Relaxed structures: SrFeO6I

One point defect at a time was put into SrFeO6I: O vacancy; I interstitial. The perfect cell has 27 atoms. Its lattice was held, and the atoms relaxed.

A neutral O vacancy in SrFeO6I (P312), 27-atom cell, spin-polarized, not the ground state, relaxed in HSE06 (doubtful: two programs disagree under PBEsol):
26
Lattice="2.5961 -4.4965 -5.3611 -5.1922 0 -5.3611 2.5961 4.4965 -5.3611" pbc="T T T"
O -0.872 -1.686 -12.34
O -1.027 1.631 -12.314
Sr -2.531 -4.43 -10.717
Sr -0.162 -0.163 -10.601
O -1.563 -2.712 -9.157
O 1.125 1.491 -9.194
O 0.883 -1.868 -9.054
O 3.283 0.055 -9.092
O -1.987 0.16 -9.111
O -1.713 2.793 -9.143
Fe 0.103 2.841 -8.331
Fe -2.58 -1.458 -8.027
Fe 2.547 -1.543 -7.984
I 2.656 1.458 -8.042
I -2.598 1.557 -8.038
I -0.079 -3.034 -7.93
O 1.672 2.719 -7.058
O -0.928 -1.578 -6.976
O 1.98 0.091 -6.962
O -3.203 0.17 -6.957
O -1.027 1.771 -7.024
O 1.567 -2.81 -6.88
Sr -0.033 0.064 -5.347
O -2.011 -0.026 -3.763
O 0.889 -1.745 -3.729
O 1.054 1.675 -3.719

A neutral O vacancy in SrFeO6I (P312), 27-atom cell, spin-polarized, not the ground state, relaxed in PBEsol (doubtful: two programs disagree under PBEsol):
26
Lattice="2.6019 -4.5067 -5.3197 -5.2038 0 -5.3197 2.6019 4.5067 -5.3197" pbc="T T T"
O -0.888 -1.683 -12.215
O -1.012 1.637 -12.189
Sr -2.546 -4.455 -10.644
Sr -0.162 -0.148 -10.52
O -1.587 -2.711 -9.12
O -1.997 0.146 -9.066
O 1.111 1.494 -9.143
O -1.704 2.82 -9.084
O 0.9 -1.856 -9.013
O 3.293 0.041 -9.039
Fe 0.105 2.849 -8.28
Fe -2.588 -1.462 -7.971
I 2.664 1.461 -7.97
I -2.603 1.559 -7.968
I -0.078 -3.039 -7.884
Fe 2.554 -1.547 -7.914
O 1.658 2.733 -6.973
O -0.951 -1.586 -6.899
O 1.982 0.071 -6.877
O -3.209 0.151 -6.876
O -1.006 1.773 -6.949
O 1.581 -2.808 -6.805
Sr -0.021 0.067 -5.307
O -2 -0.051 -3.764
O 0.896 -1.731 -3.712
O 1.043 1.687 -3.709

A neutral O vacancy in SrFeO6I (P312), 27-atom cell, spin-polarized, not the ground state, relaxed in r2SCAN (doubtful: two programs disagree under PBEsol):
26
Lattice="2.6012 -4.5054 -5.3493 -5.2024 0 -5.3493 2.6012 4.5054 -5.3493" pbc="T T T"
O -0.884 -1.692 -12.302
O -1.019 1.639 -12.275
Sr -2.538 -4.454 -10.7
Sr -0.145 -0.156 -10.588
O -1.576 -2.717 -9.151
O 1.121 1.497 -9.179
O 3.29 0.051 -9.08
O -1.988 0.156 -9.104
O -1.712 2.806 -9.125
O 0.89 -1.87 -9.044
Fe 0.102 2.85 -8.312
Fe -2.585 -1.459 -8.018
Fe 2.549 -1.547 -7.964
I 2.664 1.463 -8.019
I -2.604 1.557 -8.018
I -0.083 -3.045 -7.913
O -0.94 -1.581 -6.953
O -1.024 1.775 -6.993
O 1.671 2.73 -7.026
O 1.985 0.086 -6.932
O -3.209 0.159 -6.934
O 1.57 -2.811 -6.85
Sr -0.026 0.07 -5.336
O -2.012 -0.034 -3.771
O 0.892 -1.739 -3.727
O 1.051 1.68 -3.721

A neutral I interstitial in SrFeO6I (P312), 27-atom cell, spin-polarized, not the ground state, relaxed in HSE06:
28
Lattice="2.5961 -4.4965 -5.3611 -5.1922 0 -5.3611 2.5961 4.4965 -5.3611" pbc="T T T"
O -1.058 1.479 -12.533
O -0.855 -1.646 -12.306
O 2.096 0.009 -12.322
Sr 0.425 -0.075 -10.728
I -2.582 -0.033 -10.732
Sr -2.582 4.473 -10.732
O 3.143 0.125 -9.337
O 1.057 1.753 -9.253
O 0.929 -1.886 -9.22
O -1.547 -2.882 -9.072
O -1.722 2.69 -9.055
O -1.754 0.062 -8.802
Fe 2.58 -1.591 -8.196
I 2.615 1.54 -8.247
I 0.014 -3.056 -8.052
Fe 0.014 2.956 -8.052
Fe -2.552 -1.591 -7.908
I -2.586 1.54 -7.857
O 1.783 0.062 -7.301
O 1.575 -2.882 -7.031
O 1.751 2.69 -7.048
O -0.9 -1.886 -6.883
O -1.028 1.753 -6.85
O -3.115 0.125 -6.766
Sr -0.396 -0.075 -5.375
O 0.884 -1.646 -3.798
O -2.067 0.009 -3.782
O 1.086 1.479 -3.57

A neutral I interstitial in SrFeO6I (P312), 27-atom cell, spin-polarized, not the ground state, relaxed in PBEsol:
28
Lattice="2.6019 -4.5067 -5.3197 -5.2038 0 -5.3197 2.6019 4.5067 -5.3197" pbc="T T T"
O -0.935 -1.654 -12.254
O -1.015 1.507 -12.309
O 2.132 0.03 -12.188
Sr 0.403 -0.004 -10.658
I -2.588 -0.196 -10.649
O 3.162 0.062 -9.253
O 0.893 -1.857 -9.188
O 1.078 1.815 -9.208
O -1.675 2.69 -9.072
O -1.593 -2.887 -8.963
O -1.68 -0.025 -8.746
Fe 2.62 -1.58 -8.231
I 2.612 1.539 -8.124
I 0.014 -3.041 -7.99
Fe 0.014 2.975 -7.99
I -2.583 1.539 -7.855
Fe -2.591 -1.58 -7.748
O 1.708 -0.025 -7.233
O 1.622 -2.887 -7.017
O 1.704 2.69 -6.907
O -0.864 -1.857 -6.791
O -1.049 1.815 -6.771
O -3.133 0.062 -6.726
Sr -5.189 -0.012 -5.33
Sr -0.374 -0.004 -5.321
O -2.103 0.03 -3.791
O 0.964 -1.654 -3.725
O 1.044 1.507 -3.67

A neutral I interstitial in SrFeO6I (P312), 27-atom cell, spin-polarized, not the ground state, relaxed in r2SCAN:
28
Lattice="2.6012 -4.5054 -5.3493 -5.2024 0 -5.3493 2.6012 4.5054 -5.3493" pbc="T T T"
O -0.849 -1.619 -12.36
O -1.055 1.492 -12.423
O 2.158 0.007 -12.254
I -2.587 -0.186 -10.709
Sr 0.412 -0.011 -10.725
Sr -2.587 4.49 -10.709
O 0.931 -1.885 -9.255
O 3.18 0.138 -9.293
O 1.073 1.764 -9.216
O -1.695 2.666 -9.11
O -1.596 -2.869 -9.016
O -1.724 0.006 -8.779
Fe 2.592 -1.593 -8.253
I 2.612 1.543 -8.176
I 0.014 -3.052 -8.034
Fe 0.014 2.976 -8.034
I -2.584 1.543 -7.892
Fe -2.563 -1.593 -7.815
O 1.752 0.006 -7.289
O 1.625 -2.869 -7.052
O 1.723 2.666 -6.958
O -1.044 1.764 -6.852
O -0.902 -1.885 -6.813
O -3.151 0.138 -6.775
Sr -0.384 -0.011 -5.343
O -2.129 0.007 -3.814
O 0.877 -1.619 -3.708
O 1.083 1.492 -3.645
